Relaxed crystal structures

Sr3In(BO3)3 (R-3), relaxed in HSE06:
{"group": "R-3", "cell": {"a": 12.234, "c": 9.192}, "sites": [["Sr", "18f", 0.0398, 0.4681, 0.3073], ["In", "3a", 0, 0, 0], ["In", "3b", 0, 0, 0.5], ["B", "18f", 0.0543, 0.1939, 0.2354], ["O", "18f", 0.0018, 0.2617, 0.1854], ["O", "18f", 0.0366, 0.8795, 0.1447], ["O", "18f", 0.0505, 0.1698, 0.383]]}

Ba2Mg(BO3)2 (R-3m), relaxed in HSE06:
{"group": "R-3m", "cell": {"a": 5.337, "c": 16.711}, "sites": [["Ba", "6c", 0, 0, 0.2242], ["Mg", "3a", 0, 0, 0], ["B", "6c", 0, 0, 0.4098], ["O", "18h", 0.1495, 0.8505, 0.5908]]}

Sr6YIn(BO3)6 (R-3), relaxed in HSE06:
{"group": "R-3", "cell": {"a": 12.347, "c": 9.259}, "sites": [["Sr", "18f", 0.0426, 0.4663, 0.3092], ["Y", "3a", 0, 0, 0], ["In", "3b", 0, 0, 0.5], ["B", "18f", 0.0534, 0.1969, 0.2397], ["O", "18f", -0.005, 0.2587, 0.1926], ["O", "18f", 0.044, 0.8793, 0.1477], ["O", "18f", 0.0498, 0.1696, 0.3855]]}

CaBi2O(BO3)2 (Pnma), relaxed in HSE06:
{"group": "Pnma", "cell": {"a": 8.939, "b": 12.767, "c": 5.563}, "sites": [["Ca", "4c", 0.1842, 0.25, 0.0562], ["Bi", "8d", 0.1611, 0.5951, 0.0718], ["B", "8d", 0.0354, 0.1235, 0.52], ["O", "4c", 0.3808, 0.25, 0.4761], ["O", "8d", 0.1139, 0.1151, 0.3124], ["O", "8d", 0.1198, 0.1239, 0.7321], ["O", "8d", 0.1163, 0.6276, 0.4569]]}

BaZn2(BO3)2 (P212121), relaxed in HSE06:
{"group": "P2_12_12_1", "cell": {"a": 4.93, "b": 9.504, "c": 12.068}, "sites": [["Ba", "4a", 0.0334, 0.0948, 0.2687], ["Zn", "4a", 0.0483, 0.1323, 0.6033], ["Zn", "4a", 0.0633, 0.3418, 0.032], ["B", "4a", 0.0449, 0.1675, 0.8334], ["B", "4a", 0.0612, 0.4107, 0.5089], ["O", "4a", 0.0321, 0.8325, 0.9043], ["O", "4a", 0.0889, 0.9411, 0.0824], ["O", "4a", 0.081, 0.5908, 0.7464], ["O", "4a", 0.1076, 0.7477, 0.5922], ["O", "4a", 0.1695, 0.5389, 0.0142], ["O", "4a", 0.178, 0.827, 0.3406]]}
